Relaxed point defects in MgAl6Si4C9 (P21/c)

Each is one defect in a periodic cell, named by the atoms that it adds and removes. Nearby atoms may have rearranged, and its site needn't be the most stable one. Unless it was free, the lattice is the bulk crystal's, which may come from another functional.

Mg in place of one C atom (Al48C71Mg9Si32, charge -4), loosely relaxed in r2SCAN:
160
Lattice="0.423 6.4865 -5.552 0.423 -6.4865 -5.552 -24.3228 0 0.0163" pbc="T T T"
Al -19.521 -0.732 -10.376
C -16.792 -0.936 -10.049
Si -14.851 -0.916 -9.937
C -11.452 -0.808 -9.764
Mg 0.699 0.806 -9.707
Al -8.078 -0.734 -9.38
C -5.837 -0.734 -9.211
Si -3.929 -0.877 -9.137
C -0.748 -0.87 -8.926
C -0.983 2.524 -8.833
Al -10.602 0.717 -8.664
Si -21.536 2.342 -8.667
C -8.406 -2.541 -8.626
Al -10.47 -2.314 -8.621
Al -21.475 -0.75 -8.583
C -19.641 2.293 -8.587
C -8.621 0.922 -8.5
Al -6.247 -2.48 -8.408
C -19.411 -0.739 -8.412
Si -17.477 -0.866 -8.337
Si -5.566 0.89 -8.329
C -3.629 0.748 -8.239
Al -16.795 2.494 -8.243
C -3.398 -2.283 -8.055
C -14.442 -0.909 -8.137
Si -1.503 -2.341 -7.975
Al -1.574 0.754 -8.039
C -14.655 2.536 -8.046
Al -12.51 -0.859 -7.866
Al -12.645 2.493 -7.94
C -22.035 -2.521 -7.799
C -22.287 0.877 -7.709
Al -19.629 -2.515 -7.591
Al -19.719 3.975 -7.598
Si -19.113 0.886 -7.511
C -17.217 0.748 -7.44
C -17.048 -2.327 -7.289
Al -15.01 0.741 -7.252
C -17.008 4.175 -7.264
Si -15.097 -2.356 -7.176
Si -15.059 4.159 -7.165
C -11.781 -2.556 -6.976
C -11.882 0.894 -6.986
Mg 0.494 -4.03 -6.94
Mg -23.756 -0.788 -6.919
Mg 0.487 2.437 -6.933
C -11.58 3.982 -6.837
Si -8.11 0.921 -6.708
Al -8.155 -2.53 -6.632
Al -10.26 -0.783 -6.57
C -6.18 0.957 -6.594
Al -8.271 3.968 -6.59
C -6.02 -2.502 -6.447
Si -4.133 -2.355 -6.357
C -6.049 4.014 -6.428
Si -4.141 4.146 -6.361
Al -3.637 0.738 -6.271
C -0.959 -2.361 -6.153
C -1.213 -5.757 -6.059
C -1.202 0.733 -6.062
C -0.947 4.126 -6.144
Al -10.715 5.705 -5.955
Si -21.748 -5.581 -5.892
Al -10.838 -4.027 -5.881
C -8.412 -0.724 -5.87
Si -21.744 0.898 -5.89
Al -10.83 2.291 -5.859
C -19.852 -5.536 -5.811
Al -21.676 -2.501 -5.824
C -19.849 0.95 -5.813
Al -21.695 3.981 -5.816
C -8.678 5.773 -5.825
C -8.873 -4.113 -5.715
C -8.857 2.314 -5.715
C -19.612 -2.504 -5.626
Al -6.445 -0.75 -5.578
C -19.625 3.987 -5.632
Si -17.696 4.116 -5.552
Al -6.493 5.74 -5.609
Al -17.008 -5.744 -5.475
Si -5.766 -4.111 -5.544
C -3.832 -3.98 -5.454
Si -17.665 -2.378 -5.541
Al -17.002 0.75 -5.481
Si -5.766 2.401 -5.537
C -3.835 2.52 -5.454
C -14.728 -2.389 -5.384
C -14.631 4.13 -5.363
Al -1.776 -3.98 -5.258
C -3.601 -0.946 -5.276
C -14.921 0.745 -5.275
Al -1.785 2.503 -5.267
C -3.606 5.544 -5.276
C -14.844 -5.772 -5.249
Al -12.803 -2.531 -5.151
Si -1.714 -0.885 -5.203
Si -1.71 5.593 -5.194
Al -12.824 -5.721 -5.124
Al -12.938 0.889 -5.14
Al -12.687 4.08 -5.132
C -22.229 -0.724 -5.026
C -22.223 5.766 -5.022
C -22.498 -4.119 -4.934
C -22.496 2.363 -4.929
Al -19.893 -0.733 -4.82
Si -19.326 -4.131 -4.73
C -17.432 -4.007 -4.651
Si -19.328 2.359 -4.734
C -17.438 2.494 -4.658
Al -15.273 -3.995 -4.468
C -17.218 -0.931 -4.488
Al -15.285 2.52 -4.481
Si -15.244 -0.905 -4.388
Mg -11.364 -0.774 -4.443
Mg 0.279 0.805 -4.162
C -11.928 -4.146 -4.108
Mg -23.96 -2.447 -4.146
C -11.925 2.514 -4.096
Mg -23.97 4.029 -4.138
Si -8.399 -4.14 -3.922
Al -8.793 -0.758 -3.915
Si -8.392 2.335 -3.922
C -6.438 -4.146 -3.824
C -6.434 2.315 -3.821
Si -4.338 -0.884 -3.568
C -6.2 -0.761 -3.643
Al -3.818 -3.958 -3.49
Al -3.811 2.517 -3.488
C -1.167 -0.872 -3.378
C -1.418 2.527 -3.286
Si -21.955 2.351 -3.108
Al -10.881 -2.64 -3.018
C -8.83 -2.563 -3.008
Al -21.898 -0.736 -3.045
Al -11.012 1.044 -2.968
C -20.06 2.289 -3.034
C -19.831 -0.744 -2.854
C -9.036 0.943 -2.916
Al -6.749 -2.446 -2.844
Si -17.895 -0.876 -2.774
Si -6.009 0.847 -2.767
C -4.046 0.752 -2.67
Al -17.225 2.467 -2.702
C -14.813 -0.898 -2.58
C -3.796 -2.287 -2.49
Al -12.824 -0.842 -2.472
Al -1.991 0.753 -2.493
C -15.099 2.503 -2.499
Si -1.915 -2.345 -2.415
Al -13.1 2.447 -2.388
C -22.437 -2.519 -2.248
C -22.712 0.881 -2.157
Si -19.537 0.878 -1.954
C -17.637 0.739 -1.873
Al -15.426 0.718 -1.686
Mg -24.179 -0.78 -1.367
C -12.157 0.849 -1.274
Si -8.629 0.923 -1.134
C -6.677 0.931 -1.032
Al -3.98 0.738 -0.713

Mg in place of one C atom (Al48C71Mg9Si32, charge +3, atomic moments summing to 0.4 μB), relaxed in r2SCAN:
160
Lattice="0.423 6.4865 -5.552 0.423 -6.4865 -5.552 -24.3228 0 0.0163" pbc="T T T"
Al -18.815 -0.52 -10.431
C -16.778 -0.897 -10.045
Si -14.793 -0.89 -9.938
C -11.355 -0.806 -9.713
Mg 0.663 0.794 -9.722
Al -8.013 -0.736 -9.398
C -5.873 -0.756 -9.226
Si -3.958 -0.896 -9.143
C -0.787 -0.9 -8.916
C -1.042 2.486 -8.854
Al -10.398 -2.473 -8.692
Al -10.548 0.844 -8.706
Si -21.519 2.336 -8.653
C -8.44 -2.527 -8.608
Al -21.475 -0.684 -8.606
C -19.34 -0.788 -8.516
C -8.651 0.889 -8.499
C -19.593 2.329 -8.524
Al -6.249 -2.486 -8.386
Si -17.393 -0.889 -8.269
Si -5.601 0.861 -8.326
C -3.687 0.733 -8.24
Al -16.817 2.493 -8.239
C -3.461 -2.311 -8.059
C -14.382 -0.894 -8.142
Al -1.676 0.677 -8.091
Si -1.573 -2.383 -7.971
C -14.564 2.528 -8.014
Al -12.467 -0.85 -7.931
Al -12.597 2.474 -7.932
C -21.934 -2.514 -7.795
C -22.283 0.882 -7.697
Al -19.685 -2.503 -7.544
Si -19.078 0.859 -7.536
Al -19.83 4.017 -7.453
C -17.157 0.738 -7.42
Al -14.981 0.744 -7.251
C -16.948 4.177 -7.265
C -16.941 -2.325 -7.245
Si -15.018 4.147 -7.155
Si -15.016 -2.338 -7.148
Mg 0.244 2.079 -7.057
Mg 0.447 -4.041 -6.868
C -11.561 -2.436 -6.939
Mg -23.778 -0.828 -6.887
C -11.681 0.805 -6.923
C -11.557 4.048 -6.932
Si -8.202 0.893 -6.701
Al -8.219 -2.515 -6.609
C -6.283 0.918 -6.607
Al -8.229 3.974 -6.621
C -6.093 -2.507 -6.435
Si -4.179 -2.369 -6.353
C -6.082 3.989 -6.446
Si -4.164 4.125 -6.367
Al -3.6 0.732 -6.27
C -0.996 -2.37 -6.153
C -0.809 4.115 -6.18
C -1.281 -5.751 -6.091
C -1.26 0.722 -6.084
Al -22.812 4.059 -6.072
Al -10.758 -4.091 -5.93
Al -10.611 -0.774 -5.92
Si -21.74 0.915 -5.888
Al -10.752 2.395 -5.926
Al -10.616 5.714 -5.915
Si -21.724 -5.648 -5.843
C -19.828 -5.444 -5.805
Al -21.671 -2.521 -5.791
C -8.66 -0.726 -5.833
C -19.822 0.851 -5.849
C -8.665 5.761 -5.836
C -8.864 -4.144 -5.724
C -8.849 2.342 -5.721
C -19.567 -2.472 -5.604
Al -6.428 -0.758 -5.615
Si -5.818 2.366 -5.576
Si -17.59 4.099 -5.565
Al -6.461 5.73 -5.625
Al -16.881 -5.665 -5.486
Si -5.807 -4.128 -5.539
C -3.888 -3.994 -5.457
Si -17.645 -2.349 -5.525
Al -16.923 0.725 -5.473
C -3.872 2.504 -5.469
C -14.569 -2.338 -5.357
C -14.592 4.149 -5.352
C -14.791 -5.748 -5.253
Al -1.831 -3.979 -5.273
C -3.659 -0.953 -5.284
C -14.781 0.718 -5.254
C -3.614 5.511 -5.283
Al -12.813 -5.707 -5.163
Si -1.757 -0.9 -5.209
Al -12.81 0.764 -5.165
Al -1.815 2.512 -5.232
Al -12.675 4.092 -5.153
Si -1.708 5.576 -5.195
Al -12.667 -2.394 -5.15
C -22.211 -0.717 -5.001
C -22.329 5.706 -5.031
C -22.48 -4.149 -4.915
C -22.499 2.395 -4.921
Al -19.978 -0.761 -4.778
Si -19.291 -4.068 -4.695
Si -19.183 2.134 -4.739
C -17.353 2.494 -4.655
C -17.36 -3.973 -4.638
Mg -20.84 3.968 -4.628
C -17.148 -0.924 -4.468
Al -15.166 2.506 -4.46
Al -15.198 -3.943 -4.437
Si -15.231 -0.912 -4.368
Mg -23.984 -2.456 -4.154
C -11.766 -0.807 -4.158
Mg 0.236 0.807 -4.181
C -11.894 -4.054 -4.147
C -11.895 2.434 -4.149
Si -8.417 -4.155 -3.926
Si -8.403 2.339 -3.925
Mg 0.252 3.991 -3.863
C -6.495 -4.184 -3.824
Al -8.435 -0.741 -3.847
C -6.445 2.313 -3.82
C -6.294 -0.763 -3.659
Si -4.371 -0.891 -3.578
Al -3.811 -3.976 -3.49
Al -4.084 2.525 -3.521
C -1.207 -0.856 -3.396
C -1.37 2.527 -3.278
Al -10.962 0.847 -3.158
Al -10.824 -2.476 -3.141
C -8.873 -2.529 -3.058
Si -21.994 2.29 -3.057
C -20.043 2.317 -3.083
Al -21.919 -0.726 -3.008
C -9.06 0.896 -2.953
Al -6.671 -2.505 -2.848
Si -17.88 -0.872 -2.767
C -19.805 -0.728 -2.801
Si -6.036 0.84 -2.75
C -4.113 0.745 -2.684
Al -17.173 2.493 -2.679
C -14.782 -0.902 -2.576
Al -2.102 0.811 -2.569
C -3.824 -2.293 -2.493
C -14.992 2.526 -2.476
Si -1.916 -2.353 -2.444
Al -12.877 -0.849 -2.376
Al -13.02 2.473 -2.385
C -22.369 -2.522 -2.248
C -22.713 0.871 -2.114
C -17.583 0.757 -1.872
Si -19.5 0.917 -1.945
Al -15.395 0.73 -1.71
Mg -0.086 -0.425 -1.507
C -12.104 0.81 -1.373
Si -8.63 0.902 -1.148
C -6.716 0.924 -1.044
Al -3.973 0.722 -0.712

Mg in place of one C atom (Al48C71Mg9Si32, charge +1, atomic moments summing to 0.4 μB), loosely relaxed in r2SCAN:
160
Lattice="0.423 6.4865 -5.552 0.423 -6.4865 -5.552 -24.3228 0 0.0163" pbc="T T T"
Al -19.483 -0.716 -10.362
C -16.805 -0.915 -10.032
Si -14.878 -0.883 -9.927
C -11.453 -0.804 -9.74
Mg 0.732 0.78 -9.708
Al -7.843 -0.796 -9.53
C -5.844 -0.751 -9.182
Si -3.893 -0.848 -9.082
C -0.823 -0.896 -8.91
C -1.058 2.517 -8.808
Al -10.657 -2.507 -8.728
Al -10.71 0.836 -8.699
Si -21.543 2.353 -8.657
Al -21.474 -0.729 -8.579
C -19.643 2.306 -8.581
C -8.599 -2.461 -8.516
C -19.416 -0.731 -8.398
C -8.688 0.808 -8.42
Al -5.789 -2.527 -8.327
Si -17.49 -0.855 -8.317
Si -5.568 0.878 -8.263
C -3.656 0.747 -8.182
Al -16.849 2.513 -8.245
C -14.412 -0.877 -8.129
C -3.518 -2.325 -8.025
Al -1.543 0.735 -8.008
C -14.669 2.545 -8.04
Si -1.535 -2.35 -7.941
Al -12.721 2.473 -7.913
C -22.055 -2.508 -7.787
Al -12.496 -0.838 -7.812
C -22.309 0.885 -7.701
Al -19.703 -2.5 -7.588
Al -9.298 -0.87 -7.565
Al -19.708 3.987 -7.591
Si -19.128 0.897 -7.503
C -17.216 0.766 -7.427
C -17.013 -2.29 -7.256
C -17.016 4.201 -7.269
Si -15.088 -2.314 -7.162
Al -15.074 0.75 -7.245
Si -15.093 4.171 -7.176
C -11.621 4.067 -6.969
Mg 0.525 -4.009 -6.94
C -11.717 -2.539 -6.924
Mg -23.724 -0.815 -6.9
C -11.821 0.901 -6.9
Mg 0.529 2.477 -6.933
Si -8.137 1.014 -6.568
Al -8.226 4.009 -6.585
Al -8.049 -2.685 -6.511
C -6.268 0.948 -6.548
C -6.049 -2.526 -6.381
C -6.071 3.97 -6.408
Si -4.126 -2.386 -6.259
Si -4.135 4.075 -6.341
Al -3.487 0.731 -6.216
C -1.011 -2.363 -6.138
C -0.995 4.128 -6.127
C -1.291 -5.776 -6.039
Al -10.814 -4.113 -5.963
C -1.276 0.714 -6.029
Al -10.829 2.427 -5.961
Si -21.757 -5.578 -5.881
Si -21.755 0.909 -5.883
Al -10.72 5.707 -5.929
C -8.761 5.739 -5.85
C -19.856 -5.525 -5.803
Al -21.685 -2.497 -5.803
C -8.584 -0.745 -5.79
C -19.854 0.965 -5.803
Al -21.683 3.994 -5.799
C -8.901 -4.212 -5.674
C -8.904 2.404 -5.654
C -19.626 -2.487 -5.624
Al -6.392 -0.752 -5.572
C -19.625 4.004 -5.627
Al -6.076 5.745 -5.601
Al -17.059 -5.725 -5.472
Si -5.776 -4.168 -5.487
Si -17.701 -2.352 -5.543
Al -17.07 0.77 -5.47
Si -5.781 2.375 -5.475
Si -17.699 4.137 -5.547
C -3.868 -4.015 -5.405
C -14.633 -2.327 -5.351
Mg -10.828 -0.763 -5.434
C -3.867 2.487 -5.409
C -14.673 4.16 -5.374
C -14.866 -5.749 -5.264
C -14.879 0.759 -5.255
C -3.709 5.542 -5.271
Al -12.903 -5.755 -5.168
Al -1.753 -3.986 -5.238
C -3.658 -0.95 -5.231
Si -1.734 -0.91 -5.158
Al -1.753 2.505 -5.249
Al -12.775 4.142 -5.192
Si -1.744 5.574 -5.176
Al -12.737 -2.599 -5.136
Al -12.931 0.982 -5.128
C -22.257 -0.716 -5.012
C -22.267 5.773 -5.01
C -22.522 -4.112 -4.925
C -22.518 2.374 -4.923
Al -19.926 -0.718 -4.816
Si -19.338 -4.113 -4.728
C -17.426 -3.976 -4.653
Si -19.34 2.379 -4.727
C -17.435 2.517 -4.648
Al -15.301 -3.964 -4.471
C -17.219 -0.915 -4.487
Al -15.323 2.544 -4.474
Si -15.29 -0.874 -4.395
C -11.98 -4.203 -4.152
C -11.998 2.566 -4.171
Mg -23.93 -2.428 -4.122
Mg -24.003 0.766 -4.148
Mg -23.934 4.065 -4.133
Si -8.438 -4.202 -3.885
C -6.523 -4.218 -3.792
Al -8.441 -0.766 -3.791
C -6.539 2.322 -3.774
Si -8.456 2.4 -3.844
C -6.306 -0.76 -3.612
Si -4.378 -0.887 -3.528
Al -3.656 2.472 -3.457
Al -3.678 -3.989 -3.446
C -1.184 -0.893 -3.356
C -1.508 2.517 -3.256
Al -10.909 -2.614 -3.185
Al -11.106 1.001 -3.161
Si -21.967 2.355 -3.104
C -8.893 -2.587 -3.023
Al -21.897 -0.729 -3.025
C -20.067 2.308 -3.027
C -19.841 -0.73 -2.852
C -9.146 0.897 -2.942
Al -6.648 -2.53 -2.811
Si -17.918 -0.856 -2.778
Si -6.018 0.874 -2.725
Al -17.275 2.51 -2.686
C -14.821 -0.877 -2.606
C -4.095 0.74 -2.648
C -3.853 -2.305 -2.476
Al -12.887 -0.817 -2.48
Al -1.964 0.714 -2.477
C -15.108 2.534 -2.484
Si -1.938 -2.337 -2.392
Al -13.173 2.468 -2.346
C -22.469 -2.511 -2.232
C -22.731 0.888 -2.148
Si -19.552 0.894 -1.952
C -17.64 0.758 -1.877
Al -15.503 0.739 -1.701
Mg -24.142 -0.811 -1.352
C -12.164 0.805 -1.382
Si -8.667 0.83 -1.115
C -6.741 0.921 -1.025
Al -3.875 0.744 -0.696

Mg in place of one C atom (Al48C71Mg9Si32, charge -1, atomic moments summing to 0.3 μB), loosely relaxed in r2SCAN:
160
Lattice="0.423 6.4865 -5.552 0.423 -6.4865 -5.552 -24.3228 0 0.0163" pbc="T T T"
Al -19.449 -0.729 -10.367
C -16.794 -0.922 -10.045
Si -14.872 -0.901 -9.941
C -11.386 -0.805 -9.741
Mg 0.731 0.778 -9.723
Al -8.051 -0.733 -9.408
C -5.877 -0.756 -9.216
Si -3.952 -0.89 -9.134
C -0.756 -0.886 -8.936
Al -10.469 -2.45 -8.769
Al -10.613 0.835 -8.773
C -1.058 2.517 -8.844
Si -21.523 2.345 -8.665
C -8.473 -2.529 -8.617
Al -21.453 -0.739 -8.589
C -19.621 2.294 -8.582
C -8.687 0.9 -8.507
Al -6.265 -2.51 -8.415
C -19.386 -0.739 -8.4
Si -17.455 -0.865 -8.316
Si -5.59 0.869 -8.324
C -3.667 0.738 -8.238
Al -16.784 2.496 -8.24
C -3.426 -2.299 -8.062
C -14.444 -0.891 -8.146
Al -1.563 0.726 -8.058
Si -1.514 -2.338 -7.975
Al -12.549 -0.837 -8.018
C -14.631 2.527 -8.027
Al -12.683 2.437 -7.923
C -22.021 -2.519 -7.795
C -22.286 0.88 -7.708
Al -19.673 -2.51 -7.59
Al -19.676 3.977 -7.595
Si -19.095 0.888 -7.499
C -17.185 0.753 -7.419
C -16.986 -2.305 -7.254
C -16.977 4.183 -7.264
Al -15.015 0.74 -7.221
Si -15.042 4.164 -7.157
C -11.603 -2.437 -7.063
Si -15.059 -2.328 -7.139
C -11.742 0.829 -7.053
Mg 0.522 -4.024 -6.946
Mg -23.726 -0.806 -6.928
Mg 0.517 2.46 -6.949
C -11.628 3.964 -6.827
Si -8.219 0.903 -6.703
Al -8.239 -2.508 -6.619
C -6.296 0.942 -6.616
Al -8.247 3.976 -6.619
C -6.077 -2.519 -6.458
Si -4.156 -2.383 -6.369
C -6.082 3.986 -6.422
Al -10.67 -0.767 -6.319
Al -3.512 0.733 -6.273
Si -4.158 4.121 -6.342
C -0.975 -2.364 -6.16
C -0.977 4.12 -6.162
C -1.264 -5.77 -6.067
C -1.267 0.715 -6.071
Al -10.71 5.709 -5.957
Si -21.733 -5.589 -5.887
Al -10.847 -3.999 -5.868
Si -21.736 0.902 -5.889
Al -10.853 2.312 -5.869
C -19.83 -5.532 -5.807
Al -21.668 -2.504 -5.811
C -8.671 -0.722 -5.827
C -19.834 0.953 -5.805
Al -21.666 3.985 -5.811
C -8.706 5.764 -5.839
C -8.909 -4.125 -5.735
Al -6.361 -0.757 -5.669
C -8.909 2.339 -5.738
C -19.596 -2.495 -5.623
C -19.598 3.985 -5.63
Al -6.464 5.738 -5.619
Al -17.008 -5.722 -5.471
Si -5.801 -4.137 -5.55
C -3.877 -4.001 -5.462
Si -17.665 -2.36 -5.537
Al -16.993 0.751 -5.46
Si -5.799 2.358 -5.535
C -3.877 2.49 -5.455
Si -17.668 4.116 -5.55
C -14.556 -2.345 -5.358
C -14.629 4.147 -5.352
Al -1.77 -3.981 -5.278
C -3.658 -0.958 -5.29
Al -1.771 2.503 -5.281
C -3.641 5.532 -5.278
C -14.832 -5.761 -5.246
Si -1.735 -0.911 -5.204
C -14.789 0.732 -5.248
Si -1.727 5.573 -5.194
Al -12.862 -5.68 -5.142
Al -12.721 4.076 -5.15
Al -12.586 -2.233 -5.032
C -22.233 -0.723 -5.02
Al -12.739 0.629 -5.038
C -22.234 5.763 -5.02
C -22.497 -4.122 -4.932
C -22.498 2.366 -4.932
Al -19.905 -0.728 -4.817
Si -19.306 -4.123 -4.726
Si -19.307 2.36 -4.727
C -17.393 -3.982 -4.647
C -17.396 2.498 -4.648
Al -15.224 -3.959 -4.471
C -17.165 -0.931 -4.479
Al -15.226 2.505 -4.472
Si -15.214 -0.896 -4.378
Mg 0.307 0.78 -4.174
C -11.96 -4.097 -4.136
Mg -23.941 -2.439 -4.149
C -11.955 2.504 -4.126
Mg -23.936 4.046 -4.149
Mg -10.558 -0.772 -4.003
Si -8.433 -4.138 -3.936
Si -8.456 2.327 -3.942
C -6.511 -4.194 -3.842
Al -8.203 -0.722 -3.82
C -6.529 2.283 -3.835
C -6.253 -0.765 -3.672
Si -4.345 -0.882 -3.578
Al -3.723 -3.99 -3.496
Al -3.703 2.505 -3.492
C -1.199 -0.888 -3.386
C -1.473 2.518 -3.293
C -8.892 -2.505 -3.061
Si -21.945 2.345 -3.112
Al -21.88 -0.739 -3.034
C -9.142 0.858 -2.971
C -20.042 2.295 -3.029
Al -10.922 -2.816 -2.926
C -19.805 -0.74 -2.853
Al -11.108 1.18 -2.902
Al -6.577 -2.543 -2.819
Si -17.87 -0.867 -2.772
Si -5.991 0.886 -2.753
C -4.083 0.744 -2.679
Al -17.209 2.498 -2.689
C -14.775 -0.893 -2.571
C -3.872 -2.305 -2.504
Al -12.793 -0.834 -2.51
Al -1.975 0.733 -2.5
C -15.063 2.533 -2.475
Si -1.947 -2.346 -2.42
Al -13.128 2.559 -2.359
C -22.447 -2.518 -2.245
C -22.708 0.878 -2.155
Si -19.515 0.886 -1.952
C -17.602 0.753 -1.874
Al -15.423 0.728 -1.687
Mg -24.15 -0.811 -1.37
C -12.184 0.909 -1.251
Si -8.674 0.902 -1.148
C -6.744 0.926 -1.063
Al -3.915 0.726 -0.71

Mg in place of one C atom (Al48C71Mg9Si32, charge -3, atomic moments summing to 0.3 μB), loosely relaxed in r2SCAN:
160
Lattice="0.423 6.4865 -5.552 0.423 -6.4865 -5.552 -24.3228 0 0.0163" pbc="T T T"
Al -19.524 -0.735 -10.372
C -16.796 -0.94 -10.05
Si -14.854 -0.918 -9.938
C -11.478 -0.812 -9.776
Mg 0.727 0.782 -9.699
Al -7.898 -0.711 -9.491
C -5.85 -0.72 -9.185
Si -3.926 -0.858 -9.094
C -0.776 -0.873 -8.899
C -1.036 2.528 -8.802
Al -10.662 -2.481 -8.678
Al -10.741 0.813 -8.68
Si -21.545 2.342 -8.661
Al -21.473 -0.765 -8.566
C -19.654 2.29 -8.584
C -8.464 -2.432 -8.493
C -19.418 -0.743 -8.411
C -8.678 0.85 -8.405
Al -6.14 -2.472 -8.329
Si -17.476 -0.856 -8.342
Si -5.563 0.91 -8.262
C -3.649 0.759 -8.187
Al -16.79 2.479 -8.249
C -14.417 -0.914 -8.141
C -14.667 2.535 -8.058
C -3.448 -2.28 -8.012
Al -1.557 0.745 -8.01
Si -1.525 -2.329 -7.936
Al -12.664 2.543 -7.948
C -22.097 -2.52 -7.792
Al -12.463 -0.867 -7.817
C -22.299 0.873 -7.7
Al -19.529 -2.521 -7.585
Al -19.702 3.972 -7.596
Al -9.347 -0.839 -7.538
Si -19.125 0.883 -7.509
C -17.227 0.747 -7.444
C -17.065 -2.333 -7.299
Al -14.965 0.74 -7.253
C -17.034 4.16 -7.273
Si -15.085 -2.358 -7.188
Si -15.09 4.154 -7.182
Mg 0.519 -4.003 -6.934
C -11.821 -2.592 -6.934
Mg -23.737 -0.815 -6.904
C -11.925 0.92 -6.933
Mg 0.512 2.453 -6.922
C -11.573 4.038 -6.935
Si -8.12 1.019 -6.558
Al -8.29 3.991 -6.568
C -6.238 0.968 -6.535
Al -8.074 -2.636 -6.444
C -6.041 -2.489 -6.364
C -6.05 4.002 -6.405
Si -4.136 -2.351 -6.289
Si -4.141 4.131 -6.332
Al -3.521 0.746 -6.214
C -0.988 -2.355 -6.126
C -0.96 4.136 -6.117
C -1.254 -5.759 -6.031
C -1.262 0.733 -6.029
Al -10.75 5.708 -5.987
Si -21.755 -5.581 -5.887
Al -10.874 -4.068 -5.915
Si -21.755 0.868 -5.869
Al -10.87 2.345 -5.903
C -19.861 -5.54 -5.807
Al -21.663 -2.475 -5.82
C -8.525 -0.723 -5.783
C -19.863 0.939 -5.807
Al -21.693 3.976 -5.811
C -8.697 5.773 -5.839
C -8.916 -4.174 -5.633
C -19.619 -2.513 -5.628
C -8.903 2.39 -5.628
C -19.633 3.984 -5.629
Si -17.702 4.11 -5.55
Al -6.35 5.749 -5.624
Al -17.013 -5.75 -5.479
Si -5.758 -4.129 -5.472
Si -17.66 -2.406 -5.548
Mg -10.888 -0.792 -5.492
Al -6.462 -0.725 -5.514
Al -16.994 0.766 -5.501
Si -5.764 2.41 -5.478
C -3.846 -3.981 -5.404
C -14.742 -2.375 -5.388
C -3.847 2.518 -5.41
C -14.66 4.131 -5.387
C -14.867 -5.78 -5.272
C -14.923 0.732 -5.278
Al -12.864 -5.757 -5.188
Al -1.76 -3.974 -5.234
C -3.627 -0.938 -5.227
Si -1.727 -0.895 -5.157
Al -1.771 2.52 -5.238
Al -12.731 4.109 -5.2
C -3.641 5.55 -5.246
Si -1.724 5.591 -5.163
Al -12.806 -2.473 -5.059
Al -12.919 0.813 -5.056
C -22.324 -0.73 -5.025
C -22.243 5.763 -5.012
C -22.508 -4.114 -4.931
C -22.508 2.36 -4.923
Al -19.679 -0.729 -4.807
Si -19.336 -4.137 -4.726
C -17.436 -4.016 -4.653
Si -19.342 2.355 -4.733
C -17.446 2.489 -4.664
Al -15.263 -4 -4.479
C -17.293 -0.919 -4.511
Al -15.268 2.513 -4.49
Si -15.301 -0.905 -4.406
C -12 -4.182 -4.15
Mg 0.307 0.774 -4.157
Mg -23.923 -2.411 -4.147
C -11.988 2.525 -4.14
Mg -23.953 4.046 -4.122
Si -8.437 -4.176 -3.851
C -6.494 -4.172 -3.779
Al -8.775 -0.743 -3.796
C -6.485 2.345 -3.775
Si -8.428 2.402 -3.831
C -6.245 -0.742 -3.588
Si -4.364 -0.873 -3.521
Al -3.709 -3.959 -3.438
Al -3.724 2.517 -3.444
C -1.172 -0.872 -3.346
C -1.477 2.536 -3.253
Al -10.907 -2.448 -3.229
Al -11.028 0.845 -3.218
Al -21.879 -0.737 -3.07
Si -21.966 2.364 -3.095
C -8.851 -2.591 -2.969
C -20.073 2.293 -3.03
C -19.839 -0.743 -2.851
C -9.072 0.992 -2.87
Al -6.758 -2.463 -2.814
Si -17.9 -0.877 -2.756
Al -12.885 -0.855 -2.706
Si -6.019 0.881 -2.724
Al -17.22 2.462 -2.714
C -14.878 -0.905 -2.609
C -4.069 0.764 -2.635
C -3.81 -2.279 -2.456
Al -1.981 0.745 -2.467
C -15.11 2.494 -2.508
Si -1.921 -2.326 -2.382
Al -13.116 2.378 -2.38
C -22.458 -2.516 -2.243
C -22.717 0.878 -2.154
Si -19.551 0.88 -1.952
C -17.65 0.741 -1.877
Al -15.456 0.709 -1.703
Mg -24.141 -0.799 -1.363
C -12.147 0.789 -1.385
Si -8.651 0.914 -1.099
C -6.703 0.96 -1.001
Al -3.924 0.75 -0.679
